Relaxed point defects in SrGe2O5 (Cmce)

Each is one defect in a periodic cell, named by the atoms that it adds and removes. Nearby atoms may have rearranged, and its site needn't be the most stable one. Unless it was free, the lattice is the bulk crystal's, which may come from another functional.

Sr in place of one O atom (Ge24O59Sr13, charge -3, atomic moments summing to 0.8 μB), loosely relaxed in r2SCAN:
96
Lattice="-8.1941 -4.8626 0 8.1941 -4.8626 0 0 0 13.7671" pbc="T T T"
Sr 0.038 -8.087 0.683
O -1.496 -5.673 1.1
Sr -2.8 -3.279 1.142
O -2.732 -8.087 1.243
O -4.145 -5.816 1.233
O 1.356 -5.849 1.231
O 4.027 -5.69 1.206
O 2.744 -8.094 1.309
Sr 2.692 -3.285 1.323
O 1.21 -0.8 1.349
O -0.029 -3.231 1.448
O -1.361 -0.993 1.42
Ge -0.055 -4.95 1.884
Ge 5.453 -4.867 1.945
Ge -5.501 -4.883 1.96
Ge -2.707 -6.556 2.394
Ge 2.745 -6.559 2.446
Ge -0.008 -1.644 2.687
O -1.206 -7.29 3.162
O -2.702 -4.906 3.219
O 2.748 -4.906 3.264
O -3.975 -2.432 3.305
O 1.468 -2.477 3.418
O -3.997 -7.306 3.496
O 1.527 -7.307 3.572
O 0.034 -4.928 3.621
O -1.295 -2.511 3.642
O 0.017 -0.1 3.612
O -5.407 -4.907 3.691
O 5.462 -4.881 3.682
Ge 0.013 -6.607 4.358
Ge -2.741 -1.711 4.475
Ge 2.773 -1.727 4.482
Ge 2.701 -4.956 5.014
Ge -2.78 -4.944 4.973
Ge -0.015 -0.13 5.392
O -0.06 -7.992 5.55
O -1.386 -5.854 5.581
O 4.065 -5.898 5.622
O -2.813 -3.297 5.62
O 2.821 -3.304 5.637
O -4.166 -5.792 5.69
O 1.251 -5.722 5.687
Sr -5.414 -3.29 5.731
O 1.491 -1.171 5.714
Sr -0.046 -3.374 5.797
Sr 5.407 -3.307 5.785
O -1.596 -1.021 5.777
Ge 0.027 -9.607 7.735
Sr -0.04 -6.479 7.724
O 1.583 -8.576 7.827
O -1.567 -8.66 7.871
O -3.123 -6.634 7.993
O 3.131 -6.563 7.994
O -0.019 -2.078 8.024
Sr 2.654 -1.805 8.005
O -1.332 -4.331 8.12
Sr -2.641 -1.665 8.106
O 1.326 -4.305 8.159
O -4.042 -4.112 8.216
O 4.061 -4.143 8.286
Ge -2.712 -5.163 8.941
Ge 2.674 -5.142 9.007
Ge 2.836 -8.015 9.157
Ge -0.028 -3.452 9.231
Ge 5.39 -3.226 9.265
O -1.539 -6.82 9.809
O 1.521 -6.756 9.8
O 5.92 -4.709 10.231
O -5.8 -4.596 10.196
O -1.381 -2.557 10.24
O 1.38 -2.574 10.21
O -0.024 -4.873 10.323
O -4.1 -7.213 10.375
O 4.05 -7.244 10.372
Sr 0.065 -0.635 10.497
O -2.886 -4.788 10.656
O 2.908 -4.728 10.71
Ge 0.035 -7.525 10.792
Ge -2.773 -3.092 11.374
Ge 2.708 -3.029 11.371
Ge -0.193 -4.799 12.043
Ge -5.575 -4.405 11.966
Ge 5.787 -4.586 12.147
O -0.475 -6.518 12.36
O -6.011 -6.069 12.36
O 1.58 -7.986 12.501
O -2.671 -1.607 12.49
Sr -3.039 -6.365 12.639
O 7.562 -4.641 12.598
Sr 2.997 -6.045 12.69
O -4.028 -3.892 12.681
O -1.544 -3.858 12.684
O 1.212 -4.053 12.751
O 3.527 -3.308 12.906
Sr -0.037 -1.911 13.24

Ge in place of one O atom (Ge25O59Sr12, charge +2), loosely relaxed in r2SCAN:
96
Lattice="-8.1941 -4.8626 0 8.1941 -4.8626 0 0 0 13.7671" pbc="T T T"
O 1.418 -5.752 1.182
O -4.043 -5.737 1.191
O -1.423 -5.749 1.18
O 4.037 -5.731 1.19
O -2.735 -8.07 1.279
Sr 0 -8.127 1.259
O 2.734 -8.069 1.28
Sr -2.766 -3.269 1.263
Sr 2.761 -3.265 1.261
O -1.347 -0.911 1.292
O 1.336 -0.902 1.285
O -0.003 -3.218 1.355
Ge -5.439 -4.874 1.923
Ge -0.002 -4.919 1.891
Ge 5.433 -4.873 1.925
Ge -2.728 -6.528 2.452
Ge 2.726 -6.527 2.452
Ge -0.002 -1.682 2.564
O -2.73 -4.879 3.271
O 2.727 -4.878 3.271
O -0.002 -0.011 3.294
O -4.115 -7.275 3.414
O -1.357 -7.286 3.422
O 1.359 -7.287 3.427
O 4.119 -7.273 3.408
O -1.364 -2.439 3.517
O 1.369 -2.44 3.503
O -0.001 -4.893 3.629
O -5.446 -4.868 3.661
O 5.443 -4.867 3.663
Ge -0.001 -6.541 4.442
Ge -2.75 -1.667 4.463
Ge 2.748 -1.668 4.46
Ge -2.729 -4.896 5.02
Ge 2.725 -4.897 5.02
Ge -0.003 -0.03 5.034
O -0.002 -8.067 5.615
O -2.77 -3.213 5.63
O 2.765 -3.214 5.628
O -4.128 -5.79 5.702
O -1.319 -5.78 5.687
O 1.315 -5.778 5.688
O 4.123 -5.793 5.702
Sr -5.474 -3.276 5.705
Sr -0.001 -3.292 5.656
Sr 5.471 -3.276 5.707
O -1.437 -0.877 5.697
O 1.429 -0.886 5.692
O -0.006 -1.807 7.821
O -1.451 -8.828 7.938
O 1.458 -8.84 7.925
Sr -5.421 -6.498 7.881
Sr 0 -6.515 7.926
Sr 5.42 -6.494 7.886
O -1.361 -4.045 8
O 1.354 -4.049 7.998
O -4.172 -4.038 8.118
O 4.168 -4.037 8.114
O -2.73 -6.55 8.169
O 2.733 -6.55 8.17
Ge 0.002 -0.037 8.437
Ge -2.743 -4.88 8.787
Ge 2.74 -4.879 8.786
Ge -0.004 -3.288 9.06
Ge -2.719 -8.092 9.293
Ge 2.713 -8.095 9.289
O -0.002 -4.819 10.066
O 1.306 -2.371 10.137
O 1.284 -7.372 10.232
O -5.649 -4.842 10.194
O 5.635 -4.843 10.187
O -1.293 -2.364 10.153
O -1.319 -7.36 10.273
O -4.092 -7.291 10.295
O 4.076 -7.297 10.311
O -2.706 -4.777 10.532
O 2.7 -4.781 10.532
Ge 0.034 -0.938 10.584
Ge -2.747 -3.106 11.324
Ge 2.751 -3.108 11.324
Ge -0.001 -7.853 11.426
Ge 0.001 -4.681 11.801
Ge -5.485 -4.731 11.942
Ge 5.492 -4.734 11.935
O -5.507 -6.438 12.475
O 5.507 -6.439 12.474
O 0.003 -6.335 12.47
O -1.397 -3.819 12.52
O 1.398 -3.814 12.518
O -1.296 -8.686 12.604
O 1.316 -8.656 12.599
O -4.043 -3.893 12.587
O 4.054 -3.885 12.578
Sr -2.749 -6.351 12.717
Sr 2.756 -6.35 12.725
Sr -0.011 -1.713 13.232

Ge in place of one O atom (Ge25O59Sr12, charge +4), loosely relaxed in r2SCAN:
96
Lattice="-8.1941 -4.8626 0 8.1941 -4.8626 0 0 0 13.7671" pbc="T T T"
Sr -0.05 -8.084 1.094
Sr 2.728 -3.33 1.093
O -1.403 -0.93 1.079
O -4.094 -5.699 1.221
O 1.369 -5.737 1.181
Sr -2.856 -3.318 1.207
O -2.74 -8.077 1.284
O 2.632 -8.119 1.344
O -1.444 -5.781 1.278
O 4.002 -5.848 1.255
O 1.348 -1.075 1.331
O 0.058 -3.232 1.365
Ge 5.419 -4.917 1.855
Ge -5.523 -4.917 1.995
Ge -0.023 -4.915 1.959
Ge -0.169 -1.665 2.385
Ge -2.8 -6.541 2.451
Ge 2.629 -6.538 2.473
O 7.952 -4.799 3.047
O 3.873 -2.473 3.248
O -1.591 -2.447 3.245
O 1.146 -7.272 3.334
O -2.934 -4.916 3.314
O 2.56 -4.858 3.274
O -1.564 -7.253 3.62
O 3.885 -7.29 3.593
O 5.317 -4.914 3.598
O -0.134 -4.85 3.704
O -5.703 -4.919 3.779
O 0.93 -2.006 3.985
Ge -2.807 -1.708 4.402
Ge -0.079 -6.538 4.466
Ge 2.78 -1.768 4.45
Ge 0.134 -0.283 4.715
Ge 2.685 -4.943 5.015
Ge -2.752 -4.953 5.05
O -1.344 -1.024 5.541
O 0.029 -8.332 5.572
Sr 5.472 -3.38 5.615
O -2.754 -3.253 5.612
O 2.636 -3.238 5.606
O -4.169 -5.906 5.675
O 1.299 -5.878 5.687
O 4.143 -5.715 5.724
O -1.329 -5.774 5.793
Sr -0.081 -3.37 5.822
Sr -5.443 -3.24 5.763
O -6.995 -5.571 6.176
Ge 0.13 -9.44 7.331
O -1.465 -8.7 7.71
Sr 5.426 -6.467 7.808
Sr -5.357 -6.425 7.995
Sr 0.038 -6.344 7.996
O -4.144 -4.019 8.01
O 1.422 -8.485 8.058
O 1.346 -4.014 8.067
O 2.812 -6.443 8.206
O -1.278 -3.818 8.22
O 4.18 -3.844 8.182
O -2.744 -6.415 8.298
O -0.122 -1.235 8.372
Ge 2.816 -4.795 8.836
Ge -2.733 -4.722 8.868
Ge -2.523 -8.047 9.197
Ge 2.812 -8.02 9.307
Ge 0.174 -3.351 9.377
O -0.976 -7.45 9.992
O 5.907 -4.973 9.966
O -5.398 -4.862 10.085
O -3.794 -2.503 10.05
O 1.665 -2.506 10.128
Ge -0.435 -0.623 10.109
O 0.132 -4.92 10.23
O -0.965 -2.388 10.514
O 1.657 -7.393 10.603
O 2.939 -4.878 10.588
O -2.58 -4.798 10.617
O 4.639 -2.91 10.737
Ge 0.078 -7.987 11.359
Ge 2.775 -3.228 11.436
Ge -2.773 -3.129 11.417
Ge 5.305 -4.618 11.711
Ge -5.505 -4.798 11.837
Ge -0.068 -4.791 11.97
O 5.42 -6.356 12.329
O -1.387 -8.736 12.397
O -5.386 -6.485 12.433
O -0.05 -6.491 12.517
O -4.159 -3.822 12.533
O 1.18 -9.009 12.576
O 1.34 -3.855 12.558
O -1.464 -3.885 12.673
Sr -2.767 -6.419 12.817
Sr 2.742 -6.41 12.786
O 3.924 -4.052 12.753
Sr -0.025 -1.641 12.984

Ge in place of one O atom (Ge25O59Sr12, charge -2), loosely relaxed in r2SCAN:
96
Lattice="-8.1941 -4.8626 0 8.1941 -4.8626 0 0 0 13.7671" pbc="T T T"
Sr -0.011 -8.079 1.021
O -1.451 -5.692 1.107
O 1.4 -5.741 1.141
O -4.113 -5.756 1.205
O 4.065 -5.716 1.178
Sr -2.738 -3.237 1.164
Sr 2.723 -3.241 1.186
O -2.825 -8.04 1.275
O 2.786 -8.041 1.263
O -0.004 -3.161 1.324
O -1.29 -0.806 1.387
O 1.247 -0.758 1.378
Ge -0.019 -4.869 1.834
Ge -5.455 -4.825 1.957
Ge 5.43 -4.829 1.952
Ge -2.746 -6.514 2.408
Ge 2.744 -6.514 2.408
Ge 0.001 -1.571 2.7
O -2.723 -4.871 3.221
O 2.729 -4.872 3.225
O -1.318 -7.296 3.271
O 1.4 -7.296 3.38
O 1.426 -2.465 3.436
O -4.05 -2.413 3.35
O -4.072 -7.268 3.451
O -1.372 -2.476 3.501
O 0.002 -4.914 3.571
O -5.411 -4.869 3.692
O 5.407 -4.867 3.689
O -0.002 -0.097 3.728
Ge -0.002 -6.585 4.363
Ge -2.757 -1.701 4.461
Ge 2.752 -1.699 4.48
Ge -2.763 -4.929 4.975
Ge 2.724 -4.929 4.979
O 0.007 -7.961 5.599
O -1.349 -5.813 5.595
O 1.282 -5.742 5.629
O -2.819 -3.278 5.605
O 2.83 -3.283 5.614
Ge -0.016 -0.106 5.553
O 4.05 -5.893 5.661
O -4.122 -5.814 5.701
Sr -0.012 -3.377 5.73
Sr -5.482 -3.285 5.72
Sr 5.453 -3.259 5.733
O 1.542 -1.092 5.757
O -1.611 -1.027 5.765
O 1.593 -8.734 7.94
O -1.576 -8.585 7.932
Sr 0.024 -6.486 7.871
O -0.016 -2.041 7.864
Sr -2.749 -1.67 7.933
Ge 8.159 -4.85 8.014
O -1.28 -4.283 8.009
O 1.325 -4.202 8.04
Sr 2.669 -1.648 8.014
O -3.009 -6.508 8.142
O 2.901 -6.535 8.126
O 4.131 -4.029 8.191
O -4.066 -3.915 8.178
Ge -2.727 -4.902 8.822
Ge 2.729 -4.924 8.834
Ge -0.013 -3.309 9.164
Ge 2.73 -8.053 9.288
Ge -2.746 -8.007 9.283
O -1.549 -2.569 10.024
O 1.383 -7.098 10.133
O 1.421 -2.532 10.133
O -1.453 -7.054 10.194
O -5.688 -4.8 10.216
O -0.009 -4.826 10.163
O 5.778 -4.769 10.262
O 4.143 -2.481 10.442
Ge -0.246 -0.398 10.396
O 3.973 -7.318 10.48
O -2.828 -4.856 10.573
O 2.795 -4.862 10.583
Ge -0.012 -7.836 11.057
Ge -2.754 -3.165 11.312
Ge 2.695 -3.166 11.324
Ge -0.011 -4.741 11.886
Ge -5.463 -4.778 11.97
Ge 5.441 -4.774 12.029
O -0.007 -6.447 12.42
O -1.387 -3.818 12.545
O -2.718 -1.639 12.508
O 2.665 -1.634 12.503
Sr -2.753 -6.449 12.595
Sr 2.719 -6.449 12.623
O -3.984 -3.999 12.639
O 3.961 -3.969 12.634
O 1.382 -3.868 12.584
O 1.416 -8.737 12.706
O -1.457 -8.747 12.796
Sr 0.013 -1.593 13.115

Ge in place of one O atom (Ge25O59Sr12, charge -4), loosely relaxed in r2SCAN:
96
Lattice="-8.1941 -4.8626 0 8.1941 -4.8626 0 0 0 13.7671" pbc="T T T"
Sr -0.005 -8.106 0.95
O -1.603 -5.888 1.053
O 1.59 -5.91 1.061
O -4.173 -5.856 1.209
O 4.154 -5.833 1.197
Sr -2.695 -3.241 1.217
Sr 2.696 -3.243 1.205
Ge 0 -4.913 1.272
O -5.287 -3.248 1.295
O 5.295 -3.246 1.286
O 0.002 -3.012 1.359
O -1.268 -0.771 1.401
O 1.252 -0.753 1.393
Ge -5.446 -4.864 1.967
Ge 5.437 -4.861 1.966
Ge -2.763 -6.554 2.381
Ge 2.767 -6.555 2.382
Ge 0.002 -1.642 2.687
O 0.002 -5.024 3.108
O -2.782 -4.882 3.182
O 2.787 -4.881 3.18
O -1.397 -7.356 3.324
O 1.421 -7.353 3.355
O -4.08 -7.287 3.477
O 4.111 -7.284 3.452
O -1.395 -2.498 3.543
O 1.421 -2.494 3.514
O -5.423 -4.886 3.708
O 5.429 -4.884 3.707
O 0.004 -0.148 3.722
Ge 0.001 -6.515 4.174
Ge -2.752 -1.695 4.503
Ge 2.759 -1.697 4.5
Ge -2.767 -4.885 4.93
Ge 2.76 -4.886 4.928
O -0.006 -7.911 5.524
O -1.269 -5.664 5.481
O 1.259 -5.655 5.485
Ge 0.001 -0.077 5.53
Sr -2.701 -8.105 5.641
Sr 2.703 -8.098 5.635
O 2.838 -3.27 5.647
O -4.077 -5.817 5.687
O 4.064 -5.83 5.677
O -2.836 -3.268 5.652
Sr -0.003 -3.347 5.751
O 1.563 -1.07 5.782
O -1.573 -1.047 5.789
Sr -0.019 -6.51 7.712
O 1.627 -8.669 7.846
O -1.623 -8.717 7.871
Ge -8.183 -4.865 7.984
O -0.021 -2.125 7.954
Sr -2.665 -1.688 8.005
Sr 2.685 -1.713 7.98
O -3.009 -6.553 8.066
O 3.05 -6.541 8.083
O -1.26 -4.369 8.209
O 1.236 -4.372 8.191
O 4.016 -4.008 8.218
O -4.043 -4.035 8.25
Ge -2.715 -5.032 8.949
Ge 2.699 -5.016 8.933
Ge -2.776 -8.057 9.213
Ge 2.757 -8.035 9.209
Ge -0.013 -3.376 9.366
O 1.398 -6.943 9.925
O -1.424 -6.971 9.955
O -1.545 -2.518 10.1
O 1.531 -2.522 10.075
O -5.854 -4.714 10.231
O 5.762 -4.732 10.206
O -3.993 -7.313 10.42
Ge 0.138 -0.255 10.41
O 3.941 -7.361 10.48
O -0.007 -4.663 10.642
O -2.906 -4.86 10.683
O 2.883 -4.852 10.668
Ge -0.003 -7.632 10.91
Ge 2.739 -3.114 11.342
Ge -2.742 -3.122 11.36
Ge -5.426 -4.695 11.987
Ge 5.437 -4.71 11.958
O -0.009 -6.542 12.391
O -5.399 -6.397 12.458
O 5.391 -6.404 12.465
Ge 0.001 -4.666 12.462
Sr -2.775 -6.461 12.645
O 4.021 -3.866 12.65
O -1.422 -8.76 12.732
Sr 2.776 -6.443 12.653
O -3.995 -3.892 12.686
O -1.495 -3.619 12.671
O 1.504 -3.623 12.663
O 1.449 -8.722 12.757
Sr -0.017 -1.484 13.103

Ge in place of one O atom (Ge25O59Sr12, charge +3, atomic moments summing to 0.9 μB), loosely relaxed in r2SCAN:
96
Lattice="-8.1941 -4.8626 0 8.1941 -4.8626 0 0 0 13.7671" pbc="T T T"
Sr -0.06 -8.091 1.134
O -1.377 -0.887 1.089
O 4.017 -5.849 1.247
O -4.074 -5.7 1.209
O 1.381 -5.72 1.173
Sr -2.848 -3.322 1.211
Sr 2.721 -3.322 1.158
O -2.771 -8.074 1.294
O 2.643 -8.109 1.294
O -1.442 -5.793 1.271
O 0.042 -3.233 1.335
O 1.345 -1.051 1.282
Ge -5.516 -4.913 1.945
Ge -0.029 -4.915 1.94
Ge 5.423 -4.916 1.858
Ge -0.14 -1.669 2.398
Ge -2.823 -6.541 2.478
Ge 2.645 -6.541 2.458
O 7.996 -4.815 3.079
O -1.594 -2.448 3.211
O 1.181 -7.286 3.303
O -2.868 -4.904 3.311
O 2.597 -4.874 3.27
O 3.867 -2.432 3.318
O -1.545 -7.266 3.592
O 3.909 -7.296 3.572
O 5.344 -4.915 3.602
O -5.62 -4.892 3.702
O -0.101 -4.883 3.688
O 0.952 -2.097 3.867
Ge -2.785 -1.72 4.392
Ge -0.05 -6.579 4.455
Ge 2.719 -1.691 4.53
Ge 0.148 -0.274 4.759
Ge -2.707 -4.955 5.05
Ge 2.723 -4.944 5.012
O 0.047 -8.28 5.505
O -1.31 -1.072 5.531
O -2.733 -3.256 5.611
O 2.668 -3.262 5.623
Sr 5.457 -3.349 5.595
O -4.087 -5.903 5.691
O 1.339 -5.889 5.673
O 4.179 -5.731 5.72
Sr -5.445 -3.272 5.728
O -1.281 -5.779 5.789
Sr -0.029 -3.398 5.767
O -6.68 -5.679 5.876
Ge 0.052 -9.469 7.372
O -1.525 -8.663 7.772
Sr 5.391 -6.481 7.802
Sr -5.386 -6.402 7.977
Sr 0.032 -6.344 7.997
O -4.162 -3.989 8.026
O 1.412 -8.541 8.064
O 1.319 -4.003 8.06
O 2.78 -6.434 8.213
O -1.315 -3.814 8.217
O 4.137 -3.831 8.212
O -2.798 -6.402 8.322
O -0.098 -1.39 8.457
Ge 2.775 -4.783 8.847
Ge -2.754 -4.713 8.873
Ge -2.563 -8.032 9.223
Ge 2.795 -8.013 9.319
Ge 0.149 -3.281 9.348
O -1.017 -7.415 10.02
O 5.881 -4.976 9.988
O -5.42 -4.853 10.098
O -3.824 -2.474 10.072
O 1.662 -2.49 10.149
Ge -0.462 -0.627 10.145
O 0.107 -4.871 10.206
O 1.617 -7.371 10.587
O 2.912 -4.876 10.599
O -2.617 -4.786 10.623
O -0.997 -2.399 10.592
O 4.617 -2.914 10.775
Ge 0.056 -7.971 11.363
Ge -2.779 -3.116 11.424
Ge 2.753 -3.227 11.451
Ge 5.28 -4.621 11.736
Ge -5.511 -4.802 11.849
Ge -0.087 -4.774 11.946
O -1.404 -8.734 12.406
O 5.396 -6.353 12.362
O -5.389 -6.48 12.455
O -0.054 -6.472 12.512
O -4.175 -3.812 12.537
O 1.161 -9.009 12.561
O 1.316 -3.85 12.561
O -1.493 -3.911 12.684
Sr -2.762 -6.417 12.844
Sr 2.716 -6.406 12.8
O 3.893 -4.062 12.774
Sr -0.034 -1.651 12.996

Ge in place of one O atom (Ge25O59Sr12, charge +1, atomic moments summing to 0.8 μB), loosely relaxed in r2SCAN:
96
Lattice="-8.1941 -4.8626 0 8.1941 -4.8626 0 0 0 13.7671" pbc="T T T"
Sr -0.001 -8.126 1.161
O -1.425 -5.759 1.173
O 1.418 -5.763 1.176
O -4.049 -5.746 1.194
O 4.039 -5.738 1.189
Sr -2.776 -3.281 1.214
Sr 2.771 -3.276 1.213
O -2.754 -8.077 1.294
O 2.753 -8.076 1.294
O -1.349 -0.934 1.299
O 1.336 -0.92 1.291
O -0.003 -3.229 1.363
Ge -5.444 -4.883 1.926
Ge -0.003 -4.932 1.886
Ge 5.437 -4.883 1.926
Ge -2.732 -6.534 2.448
Ge 2.731 -6.532 2.448
Ge -0.002 -1.689 2.565
O -2.73 -4.878 3.262
O 2.73 -4.877 3.262
O -0.001 -0.011 3.289
O -4.115 -7.272 3.425
O -1.356 -7.287 3.417
O 1.365 -7.287 3.427
O 4.125 -7.269 3.412
O -1.354 -2.441 3.538
O 1.365 -2.441 3.518
O 0 -4.897 3.624
O -5.45 -4.867 3.665
O 5.449 -4.866 3.665
Ge 0 -6.546 4.434
Ge -2.747 -1.665 4.467
Ge 2.746 -1.666 4.465
Ge -2.732 -4.893 5.011
Ge 2.727 -4.894 5.011
Ge -0.004 -0.028 5.03
O -0.002 -8.065 5.611
O -2.773 -3.214 5.632
O 2.767 -3.214 5.631
O -4.133 -5.778 5.701
O -1.322 -5.778 5.678
O 1.316 -5.775 5.68
O 4.126 -5.783 5.698
Sr -5.473 -3.269 5.735
Sr 0 -3.296 5.678
Sr 5.47 -3.269 5.736
O -1.438 -0.867 5.703
O 1.428 -0.879 5.696
O -0.005 -1.802 7.824
O 1.45 -8.824 7.94
Sr -5.43 -6.484 7.92
Sr 5.429 -6.481 7.924
O -1.444 -8.815 7.951
Sr -0.001 -6.498 7.959
O 1.344 -4.052 7.992
O -1.35 -4.049 7.992
O -2.773 -6.541 8.134
O 2.779 -6.541 8.133
O -4.18 -4.031 8.129
O 4.177 -4.03 8.124
Ge 0.001 -0.035 8.459
Ge -2.739 -4.877 8.773
Ge 2.736 -4.876 8.772
Ge -0.004 -3.26 9.088
Ge -2.721 -8.064 9.313
Ge 2.715 -8.065 9.31
O -0.004 -4.808 10.056
O -1.334 -2.376 10.135
O 1.34 -2.382 10.124
O 1.352 -7.239 10.221
O -5.683 -4.808 10.23
O 5.665 -4.811 10.222
O -4.1 -7.282 10.307
O 4.084 -7.287 10.324
O -1.377 -7.238 10.254
O -2.728 -4.785 10.515
O 2.719 -4.787 10.516
Ge 0.036 -0.81 10.637
Ge 0 -7.948 11.307
Ge -2.726 -3.115 11.309
Ge 2.728 -3.116 11.309
Ge 0.001 -4.738 11.793
Ge -5.475 -4.741 11.987
Ge 5.481 -4.744 11.978
O 0.003 -6.402 12.426
O -1.386 -3.852 12.51
O 1.387 -3.849 12.51
O -2.688 -1.602 12.484
O 2.687 -1.6 12.485
Sr -2.72 -6.386 12.644
O -4.002 -3.92 12.589
O 4.011 -3.911 12.58
O -1.372 -8.682 12.69
O 1.386 -8.656 12.686
Sr 2.727 -6.382 12.65
Sr -0.012 -1.749 13.223

Ge in place of one O atom (Ge25O59Sr12, charge -1, atomic moments summing to 0.7 μB), loosely relaxed in r2SCAN:
96
Lattice="-8.1941 -4.8626 0 8.1941 -4.8626 0 0 0 13.7671" pbc="T T T"
O -1.453 -5.684 1.119
Sr -0.014 -8.098 1.166
O -4.104 -5.754 1.195
O 1.399 -5.735 1.151
O 4.054 -5.714 1.171
Sr -2.74 -3.235 1.194
Sr 2.726 -3.244 1.212
O -2.797 -8.044 1.269
O 2.756 -8.044 1.252
O -0.006 -3.157 1.311
O 1.252 -0.767 1.342
O -1.301 -0.814 1.35
Ge -0.02 -4.863 1.841
Ge -5.455 -4.833 1.944
Ge 5.426 -4.837 1.945
Ge -2.744 -6.509 2.412
Ge 2.735 -6.51 2.412
Ge -0.002 -1.59 2.664
O -2.729 -4.869 3.231
O 2.73 -4.872 3.236
O -1.325 -7.279 3.297
O -4.058 -2.416 3.343
O -4.072 -7.27 3.445
O 1.391 -7.284 3.392
O 1.427 -2.46 3.418
O -1.377 -2.471 3.486
O 0.001 -4.899 3.578
O -5.413 -4.869 3.679
O 5.405 -4.87 3.679
O -0.008 -0.086 3.66
Ge -0.004 -6.562 4.386
Ge -2.765 -1.703 4.449
Ge 2.75 -1.698 4.468
Ge -2.764 -4.927 4.983
Ge 2.718 -4.927 4.989
Ge -0.023 -0.097 5.482
O 0.002 -7.965 5.593
O -1.347 -5.798 5.619
O -2.821 -3.27 5.603
O 2.821 -3.274 5.614
O 4.045 -5.897 5.669
O -4.125 -5.816 5.707
O 1.276 -5.737 5.65
Sr -0.013 -3.365 5.702
Sr -5.499 -3.292 5.711
Sr 5.462 -3.258 5.718
O 1.531 -1.072 5.726
O -1.609 -1.019 5.738
O 0.025 -2.052 7.83
O -1.555 -8.567 7.947
Sr 0.024 -6.497 7.933
Ge 8.147 -4.877 7.93
Sr -2.772 -1.693 7.88
O 1.565 -8.761 7.968
O -1.298 -4.211 8.028
Sr 2.689 -1.655 7.976
O 1.356 -4.17 8.054
O -2.949 -6.505 8.177
O 2.833 -6.548 8.165
O 4.158 -4.04 8.184
O -4.09 -3.914 8.152
Ge -2.746 -4.876 8.806
Ge 2.755 -4.917 8.835
Ge 0.02 -3.311 9.143
Ge 2.715 -8.078 9.305
Ge -2.73 -8.018 9.297
O -0.006 -4.838 10.14
O -1.435 -2.436 10.092
O 1.35 -7.247 10.246
O -5.603 -4.84 10.196
O 1.359 -2.467 10.191
O -1.426 -7.187 10.316
O 5.744 -4.81 10.254
Ge -0.378 -0.499 10.264
O 4.018 -7.299 10.431
O 4.126 -2.483 10.418
O -2.75 -4.81 10.555
O 2.762 -4.849 10.583
Ge -0.012 -7.955 11.268
Ge 2.686 -3.15 11.324
Ge -2.742 -3.134 11.321
Ge -5.469 -4.775 11.944
Ge -0.009 -4.756 11.868
Ge 5.449 -4.751 12.027
O 0 -6.44 12.467
O -1.385 -3.818 12.533
O -2.693 -1.612 12.511
O 2.658 -1.619 12.505
O 1.35 -8.738 12.636
Sr -2.75 -6.417 12.623
Sr 2.717 -6.431 12.644
O -4.013 -3.966 12.619
O 1.383 -3.874 12.574
O 3.985 -3.945 12.633
O -1.398 -8.705 12.737
Sr 0.024 -1.617 13.085
